Relaxed point defects in Mg2SiO4 (Pnma)

Each is one defect in a periodic cell, named by the atoms that it adds and removes. Nearby atoms may have rearranged, and its site needn't be the most stable one. Unless it was free, the lattice is the bulk crystal's, which may come from another functional.

Na in place of one Mg atom (Mg79NaO160Si40, charge -1), relaxed in r2SCAN:
280
Lattice="-10.1835 -5.9744 9.5041 10.1835 -5.9744 9.5041 0 5.9744 14.2561" pbc="T T T"
Na 0.001 0.001 0
Mg -2.253 -1.494 2.424
O 0.952 -1.52 3.687
Mg 2.813 -1.495 4.713
Mg 0 -0.005 4.738
Mg -0.002 -2.992 4.757
O -3.435 -2.793 5.821
O -0.928 1.488 5.867
O 1.657 -2.799 6.083
O -0.55 -1.495 6.079
O 1.659 -0.189 6.076
Si 0.953 -1.491 6.781
Mg -5.096 -2.989 7.128
Mg 5.094 -2.985 7.13
Mg -2.274 -1.493 7.172
Si -0.955 -4.482 7.483
Si -0.953 1.489 7.482
O 0.546 -4.482 8.19
O -1.66 -3.181 8.195
O -4.16 -1.492 8.238
O -1.66 0.192 8.198
O 0.548 1.492 8.187
O -4.545 -4.48 8.446
O -6.744 -3.174 8.44
O 3.424 -3.179 8.446
O 0.928 -1.49 8.401
O 5.63 -4.472 8.451
Si -6.05 -4.481 9.152
Si 4.134 -4.479 9.155
Mg 0 -5.974 9.504
Mg -2.823 -4.482 9.546
Mg 7.39 -4.482 9.525
Mg 0 -2.984 9.506
Mg 2.816 -1.489 9.463
Mg 0.002 0.005 9.512
Mg 0.002 2.989 9.502
Si -4.138 -1.493 9.856
O -3.429 -6.169 10.566
O 6.749 -6.168 10.568
O -0.932 -4.479 10.612
O -3.43 -2.792 10.567
O 6.732 -2.79 10.569
O -5.639 -1.492 10.56
O 4.536 -1.485 10.56
O -3.433 -0.192 10.568
O -0.935 1.493 10.617
O 1.658 -6.166 10.814
O -6.016 -4.476 10.77
O 4.152 -4.48 10.774
O 1.657 -2.794 10.821
O -0.546 -1.492 10.829
O 1.662 -0.193 10.82
O -8.401 -6.245 10.923
Si 0.956 -1.491 11.533
Mg -7.924 -4.512 11.837
Mg 2.275 -4.482 11.839
Mg 2.272 1.506 11.842
Mg -2.275 -7.467 11.918
Mg -5.108 -5.978 11.877
Mg 5.102 -5.972 11.878
Mg -5.097 -2.988 11.878
Mg 5.09 -2.986 11.877
Mg -2.274 -1.489 11.923
Mg -5.092 0 11.88
Mg 5.092 0 11.88
Si -0.955 -4.48 12.23
Si 9.202 -4.452 12.235
Si -0.956 1.499 12.237
O -1.66 -5.779 12.942
O -9.653 -4.473 12.933
O 0.547 -4.478 12.934
O -1.658 -3.179 12.943
O -1.665 0.195 12.943
O 0.545 1.48 12.937
O -1.664 2.798 12.946
O -4.163 -7.465 12.986
O 6.024 -7.467 12.992
O 8.507 -5.761 12.955
O 8.514 -3.159 12.993
O -4.161 -1.492 12.988
O 6.017 -1.496 12.99
O 0.931 -7.462 13.141
O 1.022 4.362 13.118
O -6.738 -5.782 13.216
O 3.433 -5.782 13.192
O -4.54 -4.474 13.197
O 5.637 -4.478 13.203
O -6.748 -3.178 13.196
O 3.429 -3.181 13.195
O 0.932 -1.495 13.15
O 3.438 0.191 13.196
Si -6.04 -4.476 13.909
Si 4.135 -4.482 13.905
Si 4.144 1.491 13.907
Mg 2.819 -7.468 14.213
Mg -7.368 -1.496 14.211
Mg 2.82 -1.492 14.216
Mg 0.002 -8.957 14.252
Mg 0.003 -5.971 14.255
Mg -2.82 -4.479 14.296
Mg 7.368 -4.479 14.304
Mg 0.002 -2.986 14.256
Mg -0.001 0.004 14.26
Mg -2.812 1.5 14.298
Mg 0.015 3.007 14.272
Si -4.146 -7.465 14.605
Si 6.048 -7.467 14.609
Si -4.137 -1.491 14.606
Si 6.046 -1.499 14.607
O -3.439 -8.764 15.312
O -5.644 -7.467 15.315
O 4.545 -7.467 15.313
O -3.436 -6.165 15.314
O 6.749 -6.167 15.326
O -3.43 -2.79 15.318
O 6.745 -2.799 15.327
O -5.639 -1.492 15.311
O 4.544 -1.496 15.314
O -3.433 -0.191 15.319
O 6.752 -0.199 15.318
O -0.934 -4.476 15.363
O -0.941 1.477 15.37
O 1.685 -8.744 15.54
O -6.017 -4.471 15.527
O 4.159 -4.482 15.523
O 4.175 1.483 15.525
O -0.542 -7.458 15.57
O 1.657 -6.157 15.565
O -8.524 -2.791 15.569
O 1.66 -2.8 15.571
O -0.545 -1.497 15.578
O 1.664 -0.202 15.571
O 1.683 3.135 15.585
O -0.532 4.369 15.691
Si 0.961 -7.467 16.277
Si 0.956 -1.499 16.283
Si 0.981 4.443 16.312
Mg -5.096 -5.972 16.63
Mg 5.09 -5.975 16.634
Mg -7.91 -4.477 16.592
Mg 2.273 -4.485 16.591
Mg -5.09 -2.984 16.632
Mg 5.089 -2.99 16.632
Mg -5.09 0.001 16.631
Mg 5.096 -0.002 16.635
Mg 2.274 1.484 16.595
Mg -2.274 -7.459 16.67
Mg -2.273 -1.489 16.674
Mg 7.91 -1.497 16.673
Si -0.981 -10.417 16.953
Si -0.957 -4.475 16.982
Si -0.961 1.493 16.988
O 0.532 -10.342 17.574
O -1.684 -9.109 17.68
O -4.175 -7.457 17.74
O -1.665 -5.772 17.693
O 0.545 -4.477 17.687
O -1.66 -3.175 17.694
O 8.524 -3.183 17.695
O -4.159 -1.492 17.741
O 6.016 -1.503 17.737
O -1.657 0.183 17.699
O 0.542 1.484 17.695
O -1.685 2.77 17.724
O 0.941 -7.451 17.894
O -6.753 -5.775 17.946
O 3.433 -5.783 17.946
O -6.745 -3.175 17.938
O 3.43 -3.184 17.946
O 0.934 -1.498 17.901
O -6.749 0.192 17.938
O 3.436 0.191 17.95
O 5.644 1.492 17.949
O -4.544 -4.478 17.951
O 5.639 -4.483 17.954
O -4.546 1.493 17.951
O 3.439 2.79 17.952
Si -6.046 -4.475 18.657
Si 4.137 -4.483 18.659
Si -6.048 1.493 18.655
Si 4.146 1.491 18.66
Mg -0.015 -8.981 18.993
Mg 2.812 -7.474 18.966
Mg 0.001 -5.978 19.004
Mg -2.82 -4.483 19.048
Mg -0.002 -2.988 19.008
Mg -7.368 -1.495 18.961
Mg 2.82 -1.495 18.969
Mg -0.003 -0.003 19.01
Mg 7.368 -4.478 19.053
Mg -2.819 1.494 19.051
Si -4.145 -7.465 19.357
Si -4.135 -1.493 19.359
Si 6.04 -1.498 19.355
O 6.738 -0.192 20.049
O -1.021 -10.337 20.147
O -3.438 -6.165 20.069
O -0.933 -4.479 20.114
O -3.429 -2.794 20.069
O 6.747 -2.796 20.069
O -5.637 -1.496 20.062
O 4.54 -1.5 20.067
O -3.433 -0.192 20.073
O -0.931 1.488 20.124
O 1.664 -8.772 20.318
O -0.545 -7.454 20.327
O 1.665 -6.169 20.322
O -6.018 -4.479 20.274
O 4.16 -4.482 20.276
O -8.514 -2.815 20.271
O 1.658 -2.795 20.321
O -0.547 -1.496 20.33
O 9.653 -1.501 20.332
O -8.508 -0.213 20.31
O 1.66 -0.195 20.322
O -6.024 1.493 20.272
O 4.163 1.491 20.278
Si 0.956 -7.473 21.027
Si -9.202 -1.522 21.03
Si 0.955 -1.495 21.035
Mg 2.274 -4.485 21.341
Mg 2.275 1.493 21.347
Mg -2.272 -7.48 21.422
Mg -5.09 -2.988 21.388
Mg 5.097 -2.986 21.386
Mg -2.275 -1.492 21.425
Mg 7.924 -1.462 21.428
Mg -5.102 -0.002 21.387
Mg 5.108 0.004 21.387
Si -0.957 -4.483 21.732
O 8.401 0.27 22.342
O -1.663 -5.782 22.444
O 0.546 -4.482 22.436
O -1.657 -3.18 22.444
O -4.152 -1.494 22.49
O 6.016 -1.498 22.495
O -1.658 0.192 22.451
O 0.935 -7.467 22.647
O 3.432 -5.782 22.697
O -4.536 -4.489 22.704
O 5.639 -4.483 22.704
O -6.732 -3.184 22.695
O 3.43 -3.182 22.697
O 0.932 -1.495 22.652
O -6.75 0.195 22.696
O 3.429 0.195 22.698
Si 4.138 -4.481 23.409
Mg -7.389 -1.492 23.739
Mg 2.823 -1.493 23.719
Mg -0.002 -8.963 23.763
Mg -0.002 -5.979 23.753
Mg -2.816 -4.486 23.801
Mg -0.001 -2.99 23.758
Si -4.134 -1.496 24.109
Si 6.049 -1.493 24.113
O -3.424 -2.795 24.819
O 6.744 -2.8 24.824
O -5.63 -1.502 24.813
O 4.544 -1.494 24.818
O -0.929 -4.484 24.864
O 4.159 -4.482 25.026
O -0.548 -7.466 25.077
O 1.66 -6.166 25.066
O 1.66 -2.793 25.069
O -0.546 -1.492 25.075
Si 0.953 -7.463 25.783
Si 0.955 -1.492 25.781
Mg 2.274 -4.481 26.093
Mg -5.094 -2.989 26.134
Mg 5.096 -2.985 26.136
Si -0.953 -4.483 26.483
O -1.659 -5.785 27.189
O 0.55 -4.479 27.185
O -1.657 -3.175 27.182
O 0.928 -7.462 27.398
O 3.435 -3.181 27.444
Mg 0 -5.969 28.526
Mg -2.813 -4.479 28.552
O -0.953 -4.454 29.578
Mg 2.253 -4.48 30.84

Li in place of one Mg atom (LiMg31O64Si16, charge +1), loosely relaxed in r2SCAN:
112
Lattice="0 -5.9744 -9.5041 0 5.9744 -9.5041 10.1835 -5.9744 0" pbc="T T T"
O 1.648 -0.265 -17.736
Si 0.945 -1.526 -16.988
Mg 5.08 -2.972 -16.636
Si 9.163 -4.383 -16.422
O 8.77 -5.714 -15.597
O 8.516 -3.158 -15.573
O 6.023 -1.488 -15.52
O 0.923 -1.48 -15.359
O 5.656 -4.472 -15.315
O 3.443 -3.17 -15.315
O 3.453 0.198 -15.283
Si 4.153 -4.466 -14.597
Mg 2.84 -1.472 -14.302
Mg 10.131 -6.095 -14.165
Mg 7.355 -4.441 -14.189
Mg 10.111 -2.911 -14.189
Si 6.045 -1.472 -13.902
O 6.808 -6.15 -13.218
O 9.311 -4.493 -13.178
O 6.772 -2.77 -13.193
O 4.55 -1.488 -13.185
O 4.18 -4.462 -12.982
O 9.643 -7.541 -12.892
O 1.684 -2.822 -12.934
O 1.633 -0.223 -12.918
Si 0.97 -1.548 -12.202
Mg 5.109 -5.949 -11.876
Mg 2.281 -4.5 -11.894
Mg 5.094 -2.969 -11.876
Mg 5.101 0.04 -11.905
Mg 2.284 1.505 -11.946
Mg 7.884 -7.484 -11.85
Mg 7.892 -1.498 -11.822
Si 9.262 -4.506 -11.538
O 8.468 -9.171 -10.855
O 6.025 -7.45 -10.777
O 8.557 -5.813 -10.844
O 0.514 -4.473 -10.824
O 8.538 -3.214 -10.84
O 6.017 -1.47 -10.768
O 0.572 1.46 -10.819
O 3.44 -5.757 -10.568
O 5.648 -4.453 -10.576
O 0.956 -1.559 -10.57
O 3.416 0.251 -10.597
O 5.619 1.522 -10.575
O 3.423 2.839 -10.571
O 0.929 4.463 -10.601
O 3.411 -3.165 -10.516
Si 4.125 1.542 -9.866
Si 4.156 -4.472 -9.838
Mg 10.027 -8.959 -9.578
Mg 2.933 -1.398 -9.648
Mg 2.815 -7.436 -9.54
Mg 7.365 -4.477 -9.47
Mg 0.01 -0.038 -9.517
Mg 10.182 -0.023 -9.513
Mg 7.308 1.488 -9.512
Mg 0.011 2.964 -9.506
Si 6.038 -7.459 -9.159
Si 6.065 -1.484 -9.15
O 9.131 -10.436 -8.501
O 6.78 -2.781 -8.45
O 4.558 -1.484 -8.455
O 6.745 -8.763 -8.446
O 4.543 -7.457 -8.447
O 6.766 -6.168 -8.449
O 9.287 -4.53 -8.402
O 6.762 -0.179 -8.432
O 9.611 -7.496 -8.176
O 4.228 -4.477 -8.238
O 9.624 -1.521 -8.193
O 1.759 -0.521 -8.172
O 4.138 1.493 -8.247
O 1.632 3.117 -8.163
O 1.277 -3.209 -7.66
Li 2.507 -4.852 -7.26
Si 0.836 -1.546 -7.338
Mg 7.84 -7.413 -7.086
Mg 5.092 -5.953 -7.115
Mg 5.079 -2.979 -7.118
Mg 7.927 -1.523 -7.112
Mg 5.092 0.006 -7.131
Mg 2.31 1.493 -7.13
Si 9.243 -4.494 -6.783
O 0.67 -4.072 -6.558
O 8.521 -5.782 -6.068
O 8.561 -3.182 -6.075
O 0.567 1.447 -6.085
O 6.078 -1.455 -6.033
O 5.645 -4.468 -5.81
O 3.5 -3.084 -5.768
O 0.847 -1.45 -5.755
O 3.435 0.214 -5.81
Si 4.126 -4.438 -5.117
Mg 2.842 -1.47 -4.761
Mg 0.035 2.951 -4.756
Mg 10.155 -5.944 -4.699
Mg 7.348 -4.462 -4.722
Si 6.064 -1.468 -4.415
O 6.753 -6.148 -3.692
O 9.242 -4.479 -3.654
O 6.751 -2.774 -3.7
O 4.573 -1.433 -3.695
O 4.149 -4.453 -3.488
O 9.618 -7.441 -3.389
O 1.622 -2.799 -3.444
O 1.661 -0.196 -3.415
Si 0.95 -1.492 -2.707
Mg 5.077 -2.955 -2.398
Si 9.199 -4.5 -2.041
O 8.503 -5.795 -1.326

Li in place of one Mg atom (LiMg31O64Si16, charge -1), loosely relaxed in r2SCAN:
112
Lattice="0 -5.9744 -9.5041 0 5.9744 -9.5041 10.1835 -5.9744 0" pbc="T T T"
O 1.669 -0.245 -17.738
Si 0.959 -1.498 -16.991
Mg 5.093 -2.989 -16.634
Si 9.241 -4.482 -16.279
O 8.509 -5.783 -15.577
O 8.509 -3.182 -15.578
O 0.531 1.49 -15.563
O 6.024 -1.504 -15.525
O 0.93 -1.508 -15.369
O 5.638 -4.484 -15.314
O 3.431 -3.185 -15.321
O 3.48 0.147 -15.275
Si 4.137 -4.484 -14.61
Mg 2.824 -1.485 -14.306
Mg 0.019 0.007 -14.28
Mg 7.377 -4.484 -14.227
Si 6.043 -1.499 -13.908
O 6.756 -6.17 -13.196
O 6.757 -2.797 -13.197
O 4.548 -1.513 -13.189
O 9.25 -4.483 -13.144
O 4.159 -4.484 -12.995
O 9.633 -7.466 -12.946
O 1.656 -2.795 -12.943
O 1.658 -0.197 -12.943
Si 0.948 -1.494 -12.235
Mg 5.097 -5.974 -11.88
Mg 2.283 -4.484 -11.917
Mg 5.099 -2.994 -11.88
Mg 5.082 -0.002 -11.887
Mg 2.275 1.491 -11.931
Mg 7.911 -7.471 -11.842
Mg 7.911 -1.494 -11.843
Si 9.227 -4.483 -11.528
O 8.528 -9.156 -10.819
O 6.026 -7.474 -10.773
O 8.521 -5.784 -10.819
O 0.554 -4.483 -10.828
O 8.521 -3.181 -10.82
O 6.027 -1.492 -10.772
O 0.546 1.492 -10.825
O 3.444 -5.781 -10.577
O 5.655 -4.483 -10.588
O 3.444 -3.186 -10.578
O 0.92 -1.489 -10.62
O 3.428 0.19 -10.564
O 5.638 1.49 -10.561
O 3.428 2.791 -10.564
O 0.921 4.473 -10.62
Si 4.154 -4.483 -9.853
Si 4.136 1.49 -9.854
Mg 2.81 -7.451 -9.535
Mg 0.028 -5.968 -9.485
Mg 10.179 -5.976 -9.501
Mg 7.354 -4.483 -9.456
Mg 0.028 -2.998 -9.485
Mg 10.179 -2.989 -9.5
Mg 2.81 -1.517 -9.534
Mg 7.375 1.491 -9.46
Si 6.046 -7.474 -9.154
Si 6.046 -1.493 -9.153
O 4.545 -7.481 -8.453
O 4.546 -1.486 -8.453
O 9.246 -10.458 -8.397
O 6.749 -8.778 -8.445
O 6.761 -6.181 -8.446
O 9.24 -4.483 -8.392
O 6.76 -2.785 -8.445
O 6.749 -0.189 -8.444
O 4.248 -4.484 -8.259
O 9.628 -7.461 -8.18
O 1.668 -2.749 -8.236
O 9.627 -1.503 -8.182
O 1.642 -0.166 -8.188
O 4.163 1.49 -8.237
O 1.642 3.149 -8.188
Si 0.961 -1.494 -7.488
Li 2.224 -4.483 -7.199
Mg 2.266 1.491 -7.17
Mg 7.906 -7.47 -7.088
Mg 5.046 -5.968 -7.128
Mg 5.047 -2.999 -7.127
Mg 7.908 -1.494 -7.088
Mg 5.092 -0.005 -7.129
Si 9.223 -4.483 -6.775
O 8.518 -5.782 -6.062
O 8.518 -3.183 -6.062
O 0.54 1.492 -6.067
O 6.022 -1.49 -6.021
O 0.929 -1.483 -5.866
O 5.644 -4.483 -5.809
O 3.477 -3.144 -5.773
O 3.43 0.192 -5.818
Si 4.123 -4.485 -5.117
Mg 10.18 -5.978 -4.756
Mg 0.019 -3.001 -4.777
Mg 10.179 -2.987 -4.756
Mg 2.823 -1.51 -4.803
Mg 7.347 -4.483 -4.719
Si 6.042 -1.493 -4.405
O 6.75 -6.174 -3.689
O 6.748 -2.792 -3.69
O 4.548 -1.481 -3.685
O 9.251 -4.483 -3.64
O 4.157 -4.485 -3.482
O 9.635 -7.474 -3.444
O 1.657 -2.794 -3.44
O 1.656 -0.196 -3.441
Si 0.949 -1.496 -2.73
Mg 5.081 -2.992 -2.383
Si 9.234 -4.483 -2.021
O 8.526 -5.783 -1.315

Li in place of one Mg atom (LiMg31O64Si16, charge +3, atomic moments summing to 1.7 μB), loosely relaxed in r2SCAN:
112
Lattice="0 -5.9744 -9.5041 0 5.9744 -9.5041 10.1835 -5.9744 0" pbc="T T T"
Mg 5.093 -2.981 -16.622
Si 9.208 -4.484 -16.274
O 8.511 -5.794 -15.574
O 8.512 -3.173 -15.576
O 0.511 1.493 -15.562
O 6.024 -1.492 -15.528
O 5.63 -4.482 -15.311
O 3.426 -3.185 -15.311
O 0.929 -1.505 -15.286
O 3.479 0.169 -15.269
Si 4.143 -4.481 -14.585
Mg 10.149 -5.955 -14.213
Mg 7.342 -4.481 -14.215
Mg 10.149 -3.008 -14.212
Mg 2.87 -1.493 -14.249
Mg 10.163 -8.983 -14.141
Si 6.052 -1.504 -13.911
O 6.762 -6.162 -13.196
O 9.221 -4.482 -13.157
O 6.763 -2.798 -13.197
O 4.563 -1.503 -13.185
O 4.149 -4.481 -12.97
O 9.641 -7.473 -12.883
O 1.654 -2.818 -12.915
O 1.669 -0.214 -12.924
Si 0.971 -1.507 -12.207
Mg 2.307 1.493 -11.968
Mg 7.874 -7.434 -11.856
Mg 5.111 -5.963 -11.891
Mg 2.282 -4.481 -11.895
Mg 5.112 -2.998 -11.893
Mg 7.875 -1.529 -11.856
Mg 5.124 0.001 -11.892
Si 9.215 -4.482 -11.55
O 8.442 -9.155 -10.855
O 0.453 -4.483 -10.868
O 0.56 1.493 -10.878
O 6.011 -7.46 -10.772
O 8.537 -5.784 -10.814
O 8.539 -3.179 -10.814
O 6.011 -1.501 -10.772
O 5.663 -4.48 -10.601
O 0.969 -1.543 -10.565
O 3.436 0.215 -10.6
O 5.649 1.492 -10.563
O 3.437 2.772 -10.6
O 0.97 4.53 -10.566
O 3.426 -5.77 -10.517
O 3.425 -3.191 -10.518
Si 4.156 1.493 -9.872
Si 4.199 -4.48 -9.833
Mg 2.939 -7.543 -9.681
Mg 2.937 -1.418 -9.68
Mg 9.996 -8.95 -9.601
Mg 0.025 -0.001 -9.629
Mg 9.993 -0.017 -9.599
Mg 0.027 2.987 -9.629
Mg 7.35 -4.481 -9.467
Mg 7.305 1.494 -9.437
Si 6.046 -7.46 -9.157
Si 6.047 -1.502 -9.157
O 4.535 -7.463 -8.456
O 1.644 -5.113 -8.528
O 1.649 -3.869 -8.528
O 4.535 -1.497 -8.456
O 9.208 -10.458 -8.405
O 6.744 -8.765 -8.437
O 6.791 -6.186 -8.437
O 9.368 -4.479 -8.433
O 6.789 -2.778 -8.438
O 6.745 -0.197 -8.437
O 4.149 1.492 -8.251
O 9.686 -7.546 -8.189
O 4.307 -4.48 -8.24
O 9.689 -1.426 -8.184
O 1.691 -0.247 -8.177
O 1.704 3.236 -8.183
Si 0.682 -1.05 -7.257
Si 0.696 4.036 -7.261
Mg 7.82 -7.522 -7.073
Mg 5.089 -5.962 -7.129
Mg 5.09 -2.999 -7.129
Mg 7.819 -1.446 -7.071
Mg 5.094 -0.007 -7.118
Mg 2.412 1.492 -7.138
Si 9.287 -4.48 -6.819
Li 2.296 -4.481 -6.617
O 8.703 -5.856 -6.161
O 8.675 -3.123 -6.148
O 0.625 1.505 -6.128
O 6.023 -1.496 -6.022
O 5.681 -4.482 -5.8
O 3.48 -3.158 -5.765
O 0.931 -1.484 -5.78
O 3.425 0.197 -5.807
Si 4.183 -4.481 -5.088
Mg 7.306 -4.476 -4.651
Mg 2.87 -1.496 -4.746
Mg 10.169 -5.953 -4.636
Si 6.05 -1.482 -4.406
O 6.774 -6.179 -3.71
O 9.176 -4.483 -3.685
O 6.772 -2.781 -3.707
O 4.562 -1.484 -3.679
O 4.201 -4.482 -3.473
O 9.642 -7.463 -3.379
O 1.669 -2.775 -3.418
O 1.657 -0.171 -3.411
Si 0.971 -1.481 -2.703
Mg 5.124 -2.989 -2.387
Si 9.132 -4.483 -2.066
O 8.441 -5.784 -1.349

Fe in place of one Si atom (FeMg32O64Si15, charge -2, atomic moments summing to 3.8 μB), loosely relaxed in r2SCAN:
112
Lattice="0 -5.9744 -9.5041 0 5.9744 -9.5041 10.1835 -5.9744 0" pbc="T T T"
O 1.612 -0.177 -17.742
Si 0.94 -1.467 -16.986
Mg 5.078 -2.965 -16.616
Si 9.231 -4.481 -16.281
O 8.521 -5.778 -15.569
O 8.522 -3.184 -15.568
O 3.359 -0.039 -15.594
O 0.544 1.493 -15.582
O 6.053 -1.517 -15.521
O 0.879 -1.492 -15.371
O 5.637 -4.486 -15.304
O 3.422 -3.198 -15.309
Si 4.135 -4.491 -14.604
Mg 2.829 -1.471 -14.369
Mg 0.013 0.006 -14.264
Mg 7.36 -4.479 -14.217
Si 6.041 -1.474 -13.908
O 6.755 -6.172 -13.189
O 6.744 -2.789 -13.191
O 4.542 -1.48 -13.2
O 9.257 -4.479 -13.146
O 4.162 -4.479 -12.989
O 1.65 -2.796 -12.953
O 9.635 -7.462 -12.936
O 1.66 -0.19 -12.947
O 4.15 1.519 -12.647
Si 0.959 -1.49 -12.241
Mg 5.097 -5.98 -11.894
Mg 2.27 -4.481 -11.939
Mg 5.092 -2.972 -11.895
Mg 2.312 1.506 -11.906
Mg 7.904 -7.468 -11.85
Mg 7.899 -1.488 -11.85
Mg 5.087 0.025 -11.835
Si 9.238 -4.478 -11.528
O 8.519 -9.153 -10.819
O 6.039 -7.47 -10.772
O 8.533 -5.78 -10.823
O 0.538 -4.478 -10.835
O 8.532 -3.177 -10.825
O 6.031 -1.486 -10.771
O 0.554 1.496 -10.82
O 3.433 -5.782 -10.607
O 5.647 -4.477 -10.595
O 3.431 -3.178 -10.606
O 0.927 -1.492 -10.624
O 0.921 4.487 -10.621
O 3.413 0.18 -10.457
O 5.644 1.5 -10.451
O 3.412 2.816 -10.45
Si 4.139 -4.48 -9.892
Si 4.125 1.497 -9.796
Mg 10.177 -8.962 -9.511
Mg 2.823 -7.435 -9.51
Mg 2.826 -1.521 -9.513
Mg 0.008 -0.003 -9.5
Mg 0.007 2.995 -9.5
Mg 7.354 -4.477 -9.44
Mg 7.364 1.491 -9.427
Si 6.064 -7.474 -9.152
Si 6.056 -1.493 -9.148
O 4.569 -7.467 -8.462
O 6.798 -6.187 -8.472
O 6.798 -2.776 -8.471
O 4.563 -1.502 -8.457
O 9.237 -10.454 -8.396
O 6.764 -8.771 -8.427
O 9.269 -4.48 -8.394
O 6.757 -0.193 -8.427
O 4.161 -4.485 -8.304
O 9.62 -7.469 -8.198
O 1.614 -2.803 -8.24
O 9.618 -1.489 -8.196
O 1.65 -0.204 -8.172
O 4.15 1.492 -8.174
O 1.649 3.195 -8.17
Si 0.942 -1.515 -7.482
Mg 2.275 1.492 -7.155
Mg 7.904 -7.454 -7.081
Mg 5.088 -5.931 -7.114
Mg 2.366 -4.463 -7.113
Mg 5.05 -3.035 -7.063
Mg 7.897 -1.511 -7.083
Mg 5.075 -0.031 -7.112
Si 9.244 -4.48 -6.773
O 8.567 -5.794 -6.071
O 8.566 -3.168 -6.071
O 0.563 1.495 -6.063
O 5.841 -4.484 -6.046
O 3.368 -3.02 -6.048
O 6.053 -1.468 -6.012
O 0.88 -1.496 -5.868
O 3.424 0.191 -5.802
Fe 4.062 -4.636 -4.973
Mg 2.85 -1.582 -4.865
Mg 10.181 -5.976 -4.757
Mg 7.29 -4.482 -4.781
Mg 0.016 -2.99 -4.757
Mg 10.173 -2.984 -4.756
Si 6.042 -1.508 -4.401
O 6.769 -6.173 -3.678
O 6.767 -2.789 -3.681
O 4.548 -1.488 -3.688
O 9.247 -4.479 -3.648
O 9.629 -7.467 -3.433
O 1.648 -2.791 -3.435
O 1.644 -0.182 -3.444
Si 0.953 -1.487 -2.735
Mg 5.087 -2.989 -2.33
Si 9.218 -4.478 -2.035
O 8.516 -5.776 -1.314
Mg 10.176 -5.969 -0.005

Fe in place of one Si atom (FeMg32O64Si15, atomic moments summing to 3.8 μB), loosely relaxed in r2SCAN:
112
Lattice="0 -5.9744 -9.5041 0 5.9744 -9.5041 10.1835 -5.9744 0" pbc="T T T"
O 1.65 -0.203 -17.718
Si 0.95 -1.497 -16.988
Mg 5.086 -2.971 -16.626
Si 9.225 -4.48 -16.284
O 8.522 -5.779 -15.568
O 8.519 -3.181 -15.571
O 0.547 1.495 -15.588
O 6.007 -1.469 -15.517
O 0.925 -1.496 -15.37
O 3.325 0.188 -15.387
O 5.641 -4.472 -15.312
O 3.431 -3.173 -15.31
Si 4.142 -4.472 -14.606
Mg 2.81 -1.496 -14.282
Mg 0.006 -0.002 -14.263
Mg 7.363 -4.484 -14.214
Si 6.04 -1.481 -13.899
O 6.733 -6.177 -13.195
O 9.255 -4.487 -13.151
O 6.751 -2.789 -13.202
O 4.541 -1.492 -13.19
O 4.161 -4.491 -12.99
O 9.632 -7.469 -12.939
O 1.655 -2.795 -12.943
O 1.658 -0.196 -12.937
O 4.187 1.424 -12.809
Si 0.947 -1.496 -12.23
Mg 5.085 -5.992 -11.891
Mg 2.271 -4.482 -11.925
Mg 5.1 -2.997 -11.887
Mg 2.276 1.468 -11.879
Mg 7.91 -7.469 -11.838
Mg 7.92 -1.502 -11.847
Mg 5.12 -0.032 -11.824
Si 9.23 -4.486 -11.533
O 8.519 -9.162 -10.818
O 6.022 -7.465 -10.761
O 8.523 -5.784 -10.82
O 0.545 -4.485 -10.827
O 8.526 -3.186 -10.823
O 6.045 -1.508 -10.773
O 0.545 1.489 -10.822
O 3.431 -5.791 -10.584
O 5.644 -4.492 -10.575
O 3.436 -3.189 -10.579
O 0.924 -1.495 -10.614
O 0.938 4.466 -10.623
O 3.432 0.178 -10.516
O 5.652 1.48 -10.507
O 3.44 2.786 -10.541
Si 4.142 -4.492 -9.873
Si 4.141 1.484 -9.825
Mg 10.172 -8.961 -9.511
Mg 2.819 -7.47 -9.543
Mg 10.182 -5.977 -9.502
Mg 7.367 -4.483 -9.466
Mg 10.182 -2.992 -9.505
Mg 2.819 -1.511 -9.538
Mg 10.179 -0.01 -9.513
Mg 7.374 1.5 -9.441
Si 6.067 -1.489 -9.158
Si 6.041 -7.455 -9.14
O 6.773 -2.79 -8.454
O 4.563 -1.49 -8.463
O 9.248 -10.458 -8.398
O 6.75 -8.755 -8.429
O 4.539 -7.454 -8.439
O 6.753 -6.156 -8.438
O 9.255 -4.484 -8.395
O 6.767 -0.194 -8.435
O 4.162 -4.489 -8.261
O 9.624 -7.467 -8.185
O 1.637 -2.796 -8.22
O 9.632 -1.498 -8.19
O 1.657 -0.2 -8.187
O 4.158 1.498 -8.208
O 1.658 3.176 -8.19
Si 0.944 -1.499 -7.487
Mg 2.259 -4.489 -7.227
Mg 5.122 -2.993 -7.175
Mg 2.271 1.491 -7.169
Mg 7.902 -7.461 -7.082
Mg 5.083 -5.938 -7.108
Mg 7.916 -1.497 -7.083
Mg 5.1 -0.001 -7.126
Si 9.233 -4.482 -6.777
O 8.526 -5.782 -6.063
O 8.538 -3.178 -6.064
O 0.551 1.486 -6.069
O 3.375 -3.084 -6.035
O 6.029 -1.494 -6.023
O 5.713 -4.413 -5.874
O 0.929 -1.499 -5.867
O 3.436 0.205 -5.817
Fe 4.052 -4.365 -5.043
Mg 10.176 -5.98 -4.753
Mg 0.002 -2.995 -4.76
Mg 2.801 -1.44 -4.805
Mg 0 2.985 -4.754
Mg 7.367 -4.48 -4.707
Si 6.048 -1.512 -4.407
O 6.76 -6.168 -3.68
O 6.762 -2.797 -3.676
O 4.535 -1.546 -3.717
O 9.254 -4.487 -3.644
O 1.686 -2.807 -3.453
O 9.649 -7.485 -3.437
O 1.664 -0.203 -3.445
Si 0.967 -1.511 -2.735
Mg 5.129 -3.002 -2.331
Si 9.227 -4.488 -2.027
O 8.526 -5.79 -1.316
